Relaxed surfaces of CaNi2Si2 (I4/mmm)

Miller indices refer to the conventional cell with roughly a = 4.0 Å, c = 9.6 Å. A slab's termination, or an adsorbate's site, needn't be the most stable one. Unless it was free, the lattice is the bulk crystal's, which may come from another functional.

A (001) slab (6 Ca, 12 Ni and 12 Si atoms), relaxed in r2SCAN:
30
Lattice="3.9606 0 0 0 7.9213 0 0 0 29.4951" pbc="T T F"
Ca 0 7.919 7.732
Si 1.98 2 8.842
Si 1.98 5.921 8.843
Ni 1.98 0 9.948
Ni 0 2.018 9.936
Ni 0 5.9 9.938
Ni 1.98 3.96 9.952
Si 0 7.92 11.049
Si 0 3.959 11.096
Ca 1.98 1.977 12.359
Ca 1.98 5.943 12.357
Si 0 3.96 13.598
Si 0 7.919 13.585
Ni 0 1.974 14.746
Ni 1.98 3.967 14.749
Ni 0 5.945 14.749
Ni 1.98 7.917 14.746
Si 1.98 1.981 15.897
Si 1.98 5.943 15.91
Ca 0 3.964 17.136
Ca 0 7.919 17.138
Si 1.98 1.982 18.399
Si 1.98 5.943 18.446
Ni 0 1.981 19.543
Ni 0 5.941 19.547
Ni 1.98 0.041 19.557
Ni 1.98 3.923 19.559
Si 0 0.02 20.652
Si 0 3.941 20.654
Ca 1.98 5.944 21.763
